Relaxed structures from a DFT study of an adlayer of CH3O on Co/Si-terminated CoSi(100)

They can include metastable forms and reference structures, such as a clean host or a free molecule. Learned potentials proposed many of the starting structures, and made any amorphous part.

A slab (C6Co48H18O6Si48), relaxed in rev-vdW-DF2 with the first 48 atoms held:
126
Lattice="12.4992 0 0 -3.1248 9.3744 0 0 0 25" pbc="T T F"
Co 0 2.219 6
Co 6.25 2.219 6
Co 3.125 5.344 6
Co 9.374 5.344 6
Co 0 8.469 6
Co 6.25 8.469 6
Si 0.983 0 6.055
Si 7.232 0 6.055
Si 4.107 3.125 6.055
Si 10.357 3.125 6.055
Si 0.983 6.25 6.055
Si 7.232 6.25 6.055
Si 4.687 0.58 6.874
Si 10.937 0.58 6.874
Co 2.468 1.562 6.929
Co 8.718 1.562 6.929
Si 1.562 3.704 6.874
Si 7.812 3.704 6.874
Co -0.657 4.687 6.929
Co 5.593 4.687 6.929
Si -1.562 6.829 6.874
Si 4.687 6.829 6.874
Co 2.468 7.812 6.929
Co 8.718 7.812 6.929
Co 4.687 2.468 8.21
Co 10.937 2.468 8.21
Co 1.562 5.593 8.21
Co 7.812 5.593 8.21
Co -1.562 8.718 8.21
Co 4.687 8.718 8.21
Si 0.58 1.562 8.264
Si 6.829 1.562 8.264
Si 3.704 4.687 8.264
Si 9.954 4.687 8.264
Si 0.58 7.812 8.264
Si 6.829 7.812 8.264
Co 5.344 0 9.139
Co 11.594 0 9.139
Si 3.125 0.983 9.084
Si 9.374 0.983 9.084
Co 2.219 3.125 9.139
Co 8.469 3.125 9.139
Si 0 4.107 9.084
Si 6.25 4.107 9.084
Co -0.906 6.25 9.139
Co 5.344 6.25 9.139
Si 3.125 7.232 9.084
Si 9.374 7.232 9.084
Co 0.018 2.221 10.417
Co 6.267 2.221 10.417
Co 3.142 5.346 10.417
Co 9.392 5.346 10.417
Co 0.018 8.471 10.417
Co 6.267 8.471 10.417
Si 4.11 3.115 10.486
Si 10.36 3.115 10.485
Si 0.985 6.24 10.485
Si 7.235 6.24 10.485
Si -2.139 9.365 10.486
Si 4.11 9.365 10.486
Si 4.707 0.559 11.313
Si 10.957 0.559 11.312
Co 2.49 1.524 11.346
Co 8.74 1.524 11.346
Si 1.582 3.684 11.312
Si 7.832 3.684 11.312
Co -0.635 4.649 11.345
Co 5.615 4.649 11.346
Si -1.542 6.809 11.312
Si 4.707 6.809 11.312
Co 2.49 7.773 11.346
Co 8.74 7.773 11.346
Co 4.711 2.493 12.582
Co 10.961 2.493 12.582
Co 1.586 5.618 12.582
Co 7.836 5.618 12.582
Co -1.538 8.743 12.583
Co 4.711 8.743 12.583
Si 0.559 1.553 12.745
Si 6.809 1.553 12.745
Si 3.684 4.678 12.745
Si 9.933 4.678 12.744
Si 0.559 7.803 12.745
Si 6.808 7.803 12.745
Co 2.206 3.084 13.436
Co 8.456 3.084 13.436
Co -0.918 6.209 13.436
Co 5.332 6.209 13.436
Co 2.207 9.333 13.436
Co 8.456 9.333 13.436
Si 3.258 0.9 13.562
Si 9.508 0.9 13.562
Si 0.133 4.025 13.562
Si 6.383 4.025 13.562
Si 3.258 7.149 13.562
Si 9.507 7.149 13.561
O 2.65 1.664 15.007
O 8.899 1.661 15.008
O -0.478 4.783 15.008
O 5.774 4.785 15.007
O 2.647 7.905 15.008
O 8.897 7.906 15.008
H 0.779 0.827 15.479
H 7.022 0.837 15.48
H 3.889 3.979 15.479
H 10.132 3.989 15.478
H 0.757 7.111 15.479
H 7.008 7.108 15.478
C 1.72 1.143 15.964
C 7.971 1.135 15.963
C -1.409 4.258 15.96
C 4.843 4.26 15.961
C 1.717 7.375 15.96
C 7.966 7.377 15.96
H -0.99 3.354 16.431
H 5.269 3.364 16.441
H 2.136 6.468 16.424
H 8.387 6.473 16.428
H 2.163 0.271 16.472
H 8.406 0.251 16.456
H 1.514 1.939 16.694
H 7.778 1.923 16.706
H -1.581 5.035 16.72
H 4.664 5.041 16.715
H 1.55 8.147 16.726
H 7.795 8.151 16.722

A slab (C6Co48H18O6Si48), relaxed in rev-vdW-DF2 with the first 48 atoms held:
126
Lattice="12.4992 0 0 -3.1248 9.3744 0 0 0 25" pbc="T T F"
Co 0 2.219 6
Co 6.25 2.219 6
Co 3.125 5.344 6
Co 9.374 5.344 6
Co 0 8.469 6
Co 6.25 8.469 6
Si 0.983 0 6.055
Si 7.232 0 6.055
Si 4.107 3.125 6.055
Si 10.357 3.125 6.055
Si 0.983 6.25 6.055
Si 7.232 6.25 6.055
Si 4.687 0.58 6.874
Si 10.937 0.58 6.874
Co 2.468 1.562 6.929
Co 8.718 1.562 6.929
Si 1.562 3.704 6.874
Si 7.812 3.704 6.874
Co -0.657 4.687 6.929
Co 5.593 4.687 6.929
Si -1.562 6.829 6.874
Si 4.687 6.829 6.874
Co 2.468 7.812 6.929
Co 8.718 7.812 6.929
Co 4.687 2.468 8.21
Co 10.937 2.468 8.21
Co 1.562 5.593 8.21
Co 7.812 5.593 8.21
Co -1.562 8.718 8.21
Co 4.687 8.718 8.21
Si 0.58 1.562 8.264
Si 6.829 1.562 8.264
Si 3.704 4.687 8.264
Si 9.954 4.687 8.264
Si 0.58 7.812 8.264
Si 6.829 7.812 8.264
Co 5.344 0 9.139
Co 11.594 0 9.139
Si 3.125 0.983 9.084
Si 9.374 0.983 9.084
Co 2.219 3.125 9.139
Co 8.469 3.125 9.139
Si 0 4.107 9.084
Si 6.25 4.107 9.084
Co -0.906 6.25 9.139
Co 5.344 6.25 9.139
Si 3.125 7.232 9.084
Si 9.374 7.232 9.084
Co 0.017 2.221 10.417
Co 6.267 2.222 10.417
Co 3.142 5.346 10.418
Co 9.392 5.347 10.417
Co 0.017 8.472 10.417
Co 6.267 8.471 10.418
Si 4.109 3.118 10.486
Si 10.36 3.115 10.486
Si 0.986 6.24 10.486
Si 7.234 6.243 10.486
Si -2.14 9.368 10.486
Si 4.111 9.364 10.486
Si 4.708 0.561 11.313
Si 10.956 0.56 11.308
Co 2.49 1.522 11.346
Co 8.738 1.524 11.344
Si 1.582 3.685 11.308
Si 7.833 3.686 11.313
Co -0.636 4.649 11.344
Co 5.615 4.647 11.346
Si -1.541 6.811 11.312
Si 4.707 6.809 11.308
Co 2.489 7.774 11.344
Co 8.74 7.772 11.346
Co 4.716 2.499 12.58
Co 10.96 2.49 12.583
Co 1.586 5.616 12.583
Co 7.841 5.624 12.58
Co -1.534 8.749 12.58
Co 4.711 8.74 12.583
Si 6.811 1.551 12.746
Si 9.936 4.676 12.746
Si 0.561 7.801 12.746
Si 0.558 1.552 12.773
Si 3.683 4.677 12.774
Si 6.808 7.802 12.773
Co 2.205 3.079 13.417
Co 8.456 3.085 13.435
Co -0.918 6.209 13.435
Co 5.329 6.204 13.418
Co 2.207 9.334 13.435
Co 8.454 9.328 13.418
Si 3.261 0.902 13.552
Si 9.508 0.899 13.556
Si 0.134 4.023 13.556
Si 6.386 4.027 13.553
Si 3.258 7.149 13.557
Si 9.511 7.152 13.552
O 2.555 1.585 14.999
O 8.9 1.641 15.009
O 5.678 4.711 14.998
O -0.473 4.765 15.009
O 8.805 7.836 14.999
O 2.651 7.891 15.009
H 7.015 0.837 15.483
H 10.139 3.964 15.482
H 0.762 7.099 15.486
H 4.293 2.478 15.779
H 7.413 5.608 15.781
H -1.957 8.732 15.776
C 7.983 1.083 15.957
C -1.391 4.207 15.956
C 1.734 7.334 15.958
C 3.366 1.985 16.116
C 6.488 5.111 16.117
C 9.616 8.239 16.115
H 8.408 0.16 16.384
H -0.968 3.281 16.38
H 2.153 6.405 16.378
H 3.614 1.1 16.726
H 2.775 2.692 16.717
H 6.739 4.226 16.724
H 5.895 5.815 16.719
H 9.866 7.356 16.726
H 9.025 8.947 16.715
H 7.83 1.829 16.751
H -1.542 4.95 16.753
H 1.59 8.077 16.757

A slab (C6Co48H18O6Si48), relaxed in rev-vdW-DF2 with the first 48 atoms held:
126
Lattice="12.4992 0 0 -3.1248 9.3744 0 0 0 25" pbc="T T F"
Co 0 2.219 6
Co 6.25 2.219 6
Co 3.125 5.344 6
Co 9.374 5.344 6
Co 0 8.469 6
Co 6.25 8.469 6
Si 0.983 0 6.055
Si 7.232 0 6.055
Si 4.107 3.125 6.055
Si 10.357 3.125 6.055
Si 0.983 6.25 6.055
Si 7.232 6.25 6.055
Si 4.687 0.58 6.874
Si 10.937 0.58 6.874
Co 2.468 1.562 6.929
Co 8.718 1.562 6.929
Si 1.562 3.704 6.874
Si 7.812 3.704 6.874
Co -0.657 4.687 6.929
Co 5.593 4.687 6.929
Si -1.562 6.829 6.874
Si 4.687 6.829 6.874
Co 2.468 7.812 6.929
Co 8.718 7.812 6.929
Co 4.687 2.468 8.21
Co 10.937 2.468 8.21
Co 1.562 5.593 8.21
Co 7.812 5.593 8.21
Co -1.562 8.718 8.21
Co 4.687 8.718 8.21
Si 0.58 1.562 8.264
Si 6.829 1.562 8.264
Si 3.704 4.687 8.264
Si 9.954 4.687 8.264
Si 0.58 7.812 8.264
Si 6.829 7.812 8.264
Co 5.344 0 9.139
Co 11.594 0 9.139
Si 3.125 0.983 9.084
Si 9.374 0.983 9.084
Co 2.219 3.125 9.139
Co 8.469 3.125 9.139
Si 0 4.107 9.084
Si 6.25 4.107 9.084
Co -0.906 6.25 9.139
Co 5.344 6.25 9.139
Si 3.125 7.232 9.084
Si 9.374 7.232 9.084
Co 0.018 2.221 10.417
Co 6.267 2.221 10.417
Co 3.143 5.346 10.417
Co 9.392 5.346 10.417
Co 0.018 8.471 10.417
Co 6.267 8.471 10.417
Si 4.11 3.115 10.485
Si 10.36 3.115 10.485
Si 0.985 6.24 10.485
Si 7.235 6.24 10.485
Si -2.139 9.365 10.485
Si 4.11 9.365 10.485
Si 4.708 0.559 11.312
Si 10.957 0.559 11.312
Co 2.49 1.524 11.346
Co 8.74 1.523 11.346
Si 1.583 3.684 11.312
Si 7.832 3.684 11.312
Co -0.635 4.648 11.346
Co 5.615 4.648 11.346
Si -1.542 6.809 11.312
Si 4.708 6.809 11.312
Co 2.49 7.773 11.346
Co 8.739 7.773 11.346
Co 4.711 2.493 12.582
Co 10.961 2.493 12.582
Co 1.586 5.617 12.582
Co 7.836 5.618 12.582
Co -1.538 8.742 12.582
Co 4.711 8.742 12.582
Si 0.559 1.553 12.745
Si 6.808 1.553 12.745
Si 3.684 4.678 12.745
Si 9.933 4.678 12.745
Si 0.559 7.803 12.745
Si 6.808 7.803 12.745
Co 2.207 3.083 13.436
Co 8.456 3.083 13.436
Co -0.918 6.208 13.436
Co 5.332 6.208 13.436
Co 2.207 9.333 13.436
Co 8.456 9.333 13.436
Si 3.258 0.899 13.561
Si 9.508 0.899 13.562
Si 0.133 4.024 13.562
Si 6.383 4.024 13.561
Si 3.258 7.149 13.561
Si 9.508 7.149 13.562
O 2.649 1.657 15.008
O 8.898 1.656 15.008
O -0.476 4.782 15.008
O 5.774 4.782 15.008
O 2.648 7.904 15.009
O 8.898 7.906 15.008
H 0.765 0.849 15.48
H 7.012 0.851 15.479
H 3.891 3.973 15.48
H 10.14 3.972 15.479
H 0.757 7.113 15.48
H 7.014 7.1 15.479
C 1.72 1.127 15.962
C 7.968 1.126 15.961
C -1.405 4.253 15.961
C 4.845 4.253 15.962
C 1.719 7.371 15.96
C 7.969 7.378 15.961
H 2.147 0.229 16.436
H 8.393 0.226 16.433
H -0.978 3.357 16.439
H 5.273 3.357 16.438
H 2.136 6.46 16.418
H 8.395 6.479 16.436
H 1.543 1.905 16.719
H 7.793 1.902 16.72
H -1.586 5.033 16.716
H 4.666 5.033 16.717
H 1.556 8.14 16.73
H 7.791 8.156 16.718

A slab (C6Co48H18O6Si48), relaxed in rev-vdW-DF2 with the first 48 atoms held:
126
Lattice="12.4992 0 0 -3.1248 9.3744 0 0 0 25" pbc="T T F"
Co 0 2.219 6
Co 6.25 2.219 6
Co 3.125 5.344 6
Co 9.374 5.344 6
Co 0 8.469 6
Co 6.25 8.469 6
Si 0.983 0 6.055
Si 7.232 0 6.055
Si 4.107 3.125 6.055
Si 10.357 3.125 6.055
Si 0.983 6.25 6.055
Si 7.232 6.25 6.055
Si 4.687 0.58 6.874
Si 10.937 0.58 6.874
Co 2.468 1.562 6.929
Co 8.718 1.562 6.929
Si 1.562 3.704 6.874
Si 7.812 3.704 6.874
Co -0.657 4.687 6.929
Co 5.593 4.687 6.929
Si -1.562 6.829 6.874
Si 4.687 6.829 6.874
Co 2.468 7.812 6.929
Co 8.718 7.812 6.929
Co 4.687 2.468 8.21
Co 10.937 2.468 8.21
Co 1.562 5.593 8.21
Co 7.812 5.593 8.21
Co -1.562 8.718 8.21
Co 4.687 8.718 8.21
Si 0.58 1.562 8.264
Si 6.829 1.562 8.264
Si 3.704 4.687 8.264
Si 9.954 4.687 8.264
Si 0.58 7.812 8.264
Si 6.829 7.812 8.264
Co 5.344 0 9.139
Co 11.594 0 9.139
Si 3.125 0.983 9.084
Si 9.374 0.983 9.084
Co 2.219 3.125 9.139
Co 8.469 3.125 9.139
Si 0 4.107 9.084
Si 6.25 4.107 9.084
Co -0.906 6.25 9.139
Co 5.344 6.25 9.139
Si 3.125 7.232 9.084
Si 9.374 7.232 9.084
Co 0.017 2.222 10.417
Co 6.267 2.222 10.417
Co 3.142 5.347 10.417
Co 9.392 5.347 10.417
Co 0.017 8.472 10.417
Co 6.267 8.472 10.417
Si 4.11 3.118 10.486
Si 10.359 3.118 10.486
Si 0.985 6.243 10.486
Si 7.235 6.243 10.486
Si -2.14 9.368 10.486
Si 4.11 9.368 10.486
Si 4.708 0.562 11.309
Si 10.957 0.562 11.309
Co 2.489 1.523 11.344
Co 8.739 1.523 11.344
Si 1.583 3.686 11.309
Si 7.833 3.687 11.309
Co -0.636 4.648 11.344
Co 5.614 4.648 11.344
Si -1.542 6.811 11.309
Si 4.708 6.811 11.309
Co 2.489 7.773 11.344
Co 8.739 7.773 11.344
Co 4.716 2.497 12.581
Co 10.965 2.497 12.581
Co 1.591 5.622 12.581
Co 7.84 5.622 12.581
Co -1.534 8.747 12.581
Co 4.715 8.747 12.581
Si 0.561 1.551 12.775
Si 6.811 1.551 12.775
Si 3.686 4.676 12.775
Si 9.936 4.676 12.775
Si 0.561 7.801 12.775
Si 6.811 7.801 12.775
Co 2.206 3.08 13.416
Co 8.455 3.08 13.416
Co -0.919 6.205 13.416
Co 5.33 6.205 13.416
Co 2.206 9.33 13.416
Co 8.455 9.33 13.416
Si 3.26 0.901 13.548
Si 9.509 0.901 13.548
Si 0.135 4.026 13.548
Si 6.384 4.026 13.548
Si 3.26 7.151 13.548
Si 9.51 7.151 13.548
O 2.563 1.576 15.002
O 8.813 1.576 15.002
O -0.561 4.7 15.002
O 5.688 4.701 15.002
O 2.563 7.826 15.001
O 8.814 7.826 15.002
H 4.311 2.443 15.79
H 10.566 2.431 15.79
H 1.19 5.561 15.789
H 7.439 5.562 15.79
H -1.936 8.689 15.79
H 4.315 8.686 15.789
C 3.386 1.943 16.122
C 9.636 1.941 16.122
C 0.263 5.066 16.122
C 6.511 5.067 16.122
C 3.387 8.192 16.121
C 9.637 8.192 16.122
H 3.639 1.04 16.703
H 9.879 1.039 16.708
H 2.804 2.633 16.75
H 9.059 2.64 16.745
H 0.512 4.163 16.705
H 6.758 4.165 16.706
H -0.316 5.76 16.748
H 5.931 5.763 16.746
H 3.634 7.29 16.705
H 9.887 7.289 16.704
H 2.807 8.888 16.746
H 9.057 8.884 16.748

A slab (C7Co48H21O7Si48), relaxed in rev-vdW-DF2 with the first 48 atoms held:
131
Lattice="12.4992 0 0 -3.1248 9.3744 0 0 0 25" pbc="T T F"
Co 0 2.219 6
Co 6.25 2.219 6
Co 3.125 5.344 6
Co 9.374 5.344 6
Co 0 8.469 6
Co 6.25 8.469 6
Si 0.983 0 6.055
Si 7.232 0 6.055
Si 4.107 3.125 6.055
Si 10.357 3.125 6.055
Si 0.983 6.25 6.055
Si 7.232 6.25 6.055
Si 4.687 0.58 6.874
Si 10.937 0.58 6.874
Co 2.468 1.562 6.929
Co 8.718 1.562 6.929
Si 1.562 3.704 6.874
Si 7.812 3.704 6.874
Co -0.657 4.687 6.929
Co 5.593 4.687 6.929
Si -1.562 6.829 6.874
Si 4.687 6.829 6.874
Co 2.468 7.812 6.929
Co 8.718 7.812 6.929
Co 4.687 2.468 8.21
Co 10.937 2.468 8.21
Co 1.562 5.593 8.21
Co 7.812 5.593 8.21
Co -1.562 8.718 8.21
Co 4.687 8.718 8.21
Si 0.58 1.562 8.264
Si 6.829 1.562 8.264
Si 3.704 4.687 8.264
Si 9.954 4.687 8.264
Si 0.58 7.812 8.264
Si 6.829 7.812 8.264
Co 5.344 0 9.139
Co 11.594 0 9.139
Si 3.125 0.983 9.084
Si 9.374 0.983 9.084
Co 2.219 3.125 9.139
Co 8.469 3.125 9.139
Si 0 4.107 9.084
Si 6.25 4.107 9.084
Co -0.906 6.25 9.139
Co 5.344 6.25 9.139
Si 3.125 7.232 9.084
Si 9.374 7.232 9.084
Co 0.015 2.22 10.41
Co 6.256 2.214 10.43
Co 3.143 5.342 10.409
Co 9.391 5.35 10.415
Co 0.02 8.474 10.41
Co 6.263 8.47 10.422
Si 4.107 3.102 10.502
Si 10.355 3.117 10.477
Si 0.987 6.244 10.473
Si 7.233 6.243 10.488
Si -2.131 9.358 10.498
Si 4.107 9.358 10.499
Si 4.684 0.544 11.344
Si 10.956 0.559 11.304
Co 2.482 1.534 11.335
Si 1.578 3.691 11.294
Si 7.826 3.677 11.314
Co 5.608 4.637 11.347
Co -0.648 4.659 11.329
Si -1.537 6.826 11.314
Si 4.691 6.809 11.322
Co 2.499 7.768 11.301
Co 8.763 7.777 11.348
Co 8.732 1.515 11.353
Co 4.675 2.457 12.618
Co 10.959 2.499 12.565
Co 1.577 5.605 12.559
Co 7.841 5.615 12.573
Co 4.714 8.73 12.618
Co -1.473 8.773 12.634
Si 0.559 1.561 12.707
Si 3.679 4.709 12.749
Si 9.928 4.681 12.736
Si 0.608 7.758 12.738
Si 6.823 7.811 12.736
Si 6.805 1.54 12.77
Co 2.169 3.141 13.44
Co 8.455 3.077 13.434
Co -0.926 6.213 13.43
Co 5.373 6.201 13.404
Co 2.277 9.239 13.413
Co 8.477 9.339 13.421
Si 0.088 4.035 13.534
Si 9.53 0.901 13.553
Si 6.371 4.005 13.565
Si 9.522 7.172 13.567
Si 3.276 7.136 13.716
Si 3.181 0.903 13.76
O 4.184 0.072 14.988
O 8.986 1.653 15.022
O 2.374 1.881 14.998
O -0.517 4.774 14.992
O 5.815 4.845 14.992
O 8.907 7.923 15.013
H 0.415 1.253 15.416
O 3.04 7.071 15.394
H 7.356 0.442 15.53
H 10.066 4.04 15.453
H 7.009 7.138 15.472
H 4.012 3.936 15.578
H 0.983 6.953 15.76
C 1.381 1.438 15.926
H 5.194 1.639 15.94
C 11.03 4.28 15.939
H 1.869 5.411 15.889
C 8.14 1.053 16.006
C 4.893 4.442 16.012
C 7.966 7.401 15.959
C 1.935 6.495 16.08
C 4.7 0.684 16.175
H 1.7 0.494 16.397
H -1.083 3.364 16.414
H 8.378 6.495 16.431
H 4.57 5.347 16.543
H 7.684 1.857 16.602
H 2.304 9.361 16.613
H 8.747 0.404 16.66
H 1.256 2.225 16.685
H 5.404 3.757 16.708
H -1.619 5.064 16.696
H 7.795 8.176 16.72
H 3.881 0.862 16.888
H 2.079 6.671 17.159

A slab (C7Co48H21O7Si48), relaxed in rev-vdW-DF2 with the first 48 atoms held:
131
Lattice="12.4992 0 0 -3.1248 9.3744 0 0 0 25" pbc="T T F"
Co 0 2.219 6
Co 6.25 2.219 6
Co 3.125 5.344 6
Co 9.374 5.344 6
Co 0 8.469 6
Co 6.25 8.469 6
Si 0.983 0 6.055
Si 7.232 0 6.055
Si 4.107 3.125 6.055
Si 10.357 3.125 6.055
Si 0.983 6.25 6.055
Si 7.232 6.25 6.055
Si 4.687 0.58 6.874
Si 10.937 0.58 6.874
Co 2.468 1.562 6.929
Co 8.718 1.562 6.929
Si 1.562 3.704 6.874
Si 7.812 3.704 6.874
Co -0.657 4.687 6.929
Co 5.593 4.687 6.929
Si -1.562 6.829 6.874
Si 4.687 6.829 6.874
Co 2.468 7.812 6.929
Co 8.718 7.812 6.929
Co 4.687 2.468 8.21
Co 10.937 2.468 8.21
Co 1.562 5.593 8.21
Co 7.812 5.593 8.21
Co -1.562 8.718 8.21
Co 4.687 8.718 8.21
Si 0.58 1.562 8.264
Si 6.829 1.562 8.264
Si 3.704 4.687 8.264
Si 9.954 4.687 8.264
Si 0.58 7.812 8.264
Si 6.829 7.812 8.264
Co 5.344 0 9.139
Co 11.594 0 9.139
Si 3.125 0.983 9.084
Si 9.374 0.983 9.084
Co 2.219 3.125 9.139
Co 8.469 3.125 9.139
Si 0 4.107 9.084
Si 6.25 4.107 9.084
Co -0.906 6.25 9.139
Co 5.344 6.25 9.139
Si 3.125 7.232 9.084
Si 9.374 7.232 9.084
Co 0.013 2.22 10.416
Co 6.259 2.216 10.427
Co 3.141 5.337 10.407
Co 9.393 5.352 10.417
Co 0.015 8.474 10.41
Co 6.267 8.474 10.419
Si 4.107 3.103 10.498
Si 10.356 3.114 10.487
Si 0.985 6.24 10.472
Si 7.235 6.247 10.487
Si -2.132 9.36 10.505
Si 4.106 9.36 10.493
Si 4.683 0.544 11.334
Si 10.957 0.563 11.314
Co 2.481 1.535 11.336
Si 1.577 3.688 11.298
Si 7.828 3.683 11.308
Co 5.61 4.638 11.341
Co -0.649 4.658 11.335
Si -1.536 6.832 11.315
Si 4.689 6.801 11.314
Co 2.495 7.763 11.29
Co 8.736 1.51 11.361
Co 8.762 7.783 11.352
Co 4.68 2.458 12.607
Co 10.962 2.501 12.591
Co 1.579 5.606 12.557
Co 7.842 5.625 12.571
Co 4.704 8.707 12.591
Co -1.468 8.782 12.649
Si 0.563 1.558 12.726
Si 3.681 4.707 12.746
Si 9.928 4.689 12.747
Si 0.611 7.764 12.739
Si 6.82 7.817 12.74
Si 6.81 1.54 12.764
Co 2.174 3.139 13.445
Co 8.459 3.084 13.406
Co -0.92 6.223 13.428
Co 5.374 6.2 13.402
Co 2.292 9.227 13.386
Co 8.463 9.345 13.44
Si 0.094 4.038 13.54
Si 9.502 0.895 13.561
Si 6.373 4.004 13.551
Si 9.525 7.181 13.567
Si 3.277 7.127 13.717
Si 3.224 0.913 13.77
O 4.281 0.118 14.987
O 8.731 1.405 15.02
O 2.427 1.89 15.011
O -0.498 4.834 14.983
O 5.82 4.845 14.979
O 8.905 7.892 15.028
O 3.054 7.063 15.393
H 0.526 1.127 15.465
H 10.129 4.037 15.487
H 6.979 7.187 15.495
H 4.019 3.939 15.576
H 5.464 1.685 15.721
H 0.996 7.002 15.765
H 1.852 5.445 15.943
C 1.467 1.432 15.965
C -1.437 4.397 15.962
C 4.902 4.448 16.005
C 7.975 7.318 15.955
C 4.947 0.779 16.074
C 1.939 6.534 16.099
H 10.446 1.401 16.235
C 9.345 1.351 16.309
H 8.334 6.33 16.285
H 5.688 0.074 16.478
H 1.866 0.559 16.507
H 4.579 5.357 16.529
H -0.999 3.581 16.559
H -1.665 5.254 16.614
H 1.267 2.259 16.664
H 5.415 3.767 16.701
H 9.058 0.408 16.802
H 4.211 1.049 16.848
H 7.901 7.997 16.817
H 8.98 2.199 16.908
H 2.088 6.742 17.171

A slab (C7Co48H21O7Si48), relaxed in rev-vdW-DF2 with the first 48 atoms held:
131
Lattice="12.4992 0 0 -3.1248 9.3744 0 0 0 25" pbc="T T F"
Co 0 2.219 6
Co 6.25 2.219 6
Co 3.125 5.344 6
Co 9.374 5.344 6
Co 0 8.469 6
Co 6.25 8.469 6
Si 0.983 0 6.055
Si 7.232 0 6.055
Si 4.107 3.125 6.055
Si 10.357 3.125 6.055
Si 0.983 6.25 6.055
Si 7.232 6.25 6.055
Si 4.687 0.58 6.874
Si 10.937 0.58 6.874
Co 2.468 1.562 6.929
Co 8.718 1.562 6.929
Si 1.562 3.704 6.874
Si 7.812 3.704 6.874
Co -0.657 4.687 6.929
Co 5.593 4.687 6.929
Si -1.562 6.829 6.874
Si 4.687 6.829 6.874
Co 2.468 7.812 6.929
Co 8.718 7.812 6.929
Co 4.687 2.468 8.21
Co 10.937 2.468 8.21
Co 1.562 5.593 8.21
Co 7.812 5.593 8.21
Co -1.562 8.718 8.21
Co 4.687 8.718 8.21
Si 0.58 1.562 8.264
Si 6.829 1.562 8.264
Si 3.704 4.687 8.264
Si 9.954 4.687 8.264
Si 0.58 7.812 8.264
Si 6.829 7.812 8.264
Co 5.344 0 9.139
Co 11.594 0 9.139
Si 3.125 0.983 9.084
Si 9.374 0.983 9.084
Co 2.219 3.125 9.139
Co 8.469 3.125 9.139
Si 0 4.107 9.084
Si 6.25 4.107 9.084
Co -0.906 6.25 9.139
Co 5.344 6.25 9.139
Si 3.125 7.232 9.084
Si 9.374 7.232 9.084
Co 0.015 2.22 10.41
Co 6.256 2.214 10.43
Co 3.143 5.342 10.409
Co 9.391 5.35 10.416
Co 0.02 8.474 10.41
Co 6.263 8.471 10.422
Si 4.107 3.102 10.502
Si 10.355 3.117 10.477
Si 0.987 6.244 10.473
Si 7.233 6.243 10.488
Si -2.131 9.358 10.498
Si 4.107 9.358 10.499
Si 4.684 0.544 11.344
Si 10.956 0.559 11.305
Co 2.482 1.534 11.335
Si 1.578 3.691 11.294
Si 7.825 3.677 11.315
Co 5.608 4.637 11.347
Co -0.648 4.659 11.329
Si -1.536 6.826 11.314
Si 4.691 6.809 11.322
Co 2.499 7.768 11.301
Co 8.763 7.777 11.348
Co 8.732 1.515 11.354
Co 4.675 2.458 12.618
Co 10.959 2.499 12.566
Co 1.577 5.605 12.559
Co 7.84 5.614 12.573
Co 4.713 8.73 12.618
Co -1.473 8.773 12.635
Si 0.559 1.562 12.707
Si 3.679 4.708 12.749
Si 9.928 4.681 12.737
Si 0.608 7.758 12.739
Si 6.823 7.811 12.736
Si 6.806 1.54 12.771
Co 2.169 3.141 13.44
Co 8.455 3.077 13.434
Co -0.926 6.213 13.429
Co 5.372 6.202 13.404
Co 2.277 9.24 13.413
Co 8.478 9.339 13.421
Si 0.088 4.036 13.536
Si 9.531 0.901 13.553
Si 6.37 4.005 13.565
Si 9.522 7.172 13.567
Si 3.275 7.135 13.715
Si 3.18 0.903 13.76
O 4.188 0.079 14.988
O 8.989 1.649 15.023
O 2.373 1.881 14.998
O -0.517 4.774 14.994
O 5.815 4.847 14.992
O 8.908 7.919 15.015
H 0.415 1.25 15.42
O 3.037 7.075 15.393
H 7.369 0.426 15.539
H 10.069 4.036 15.455
H 7.005 7.15 15.476
H 4.015 3.936 15.582
H 0.978 6.959 15.754
C 1.381 1.437 15.929
H 5.207 1.649 15.924
C 11.031 4.282 15.941
H 1.865 5.419 15.899
C 8.154 1.04 16.012
C 4.894 4.447 16.013
C 7.968 7.392 15.96
C 1.93 6.505 16.081
C 4.706 0.7 16.17
H 1.703 0.495 16.4
H -1.08 3.369 16.422
H 8.372 6.472 16.413
H 4.568 5.353 16.54
H 5.429 0.003 16.616
H 7.697 1.839 16.615
H 8.769 0.392 16.658
H 1.257 2.225 16.687
H 5.407 3.767 16.713
H -1.622 5.069 16.695
H 7.814 8.157 16.735
H 3.887 0.892 16.879
H 2.069 6.689 17.159
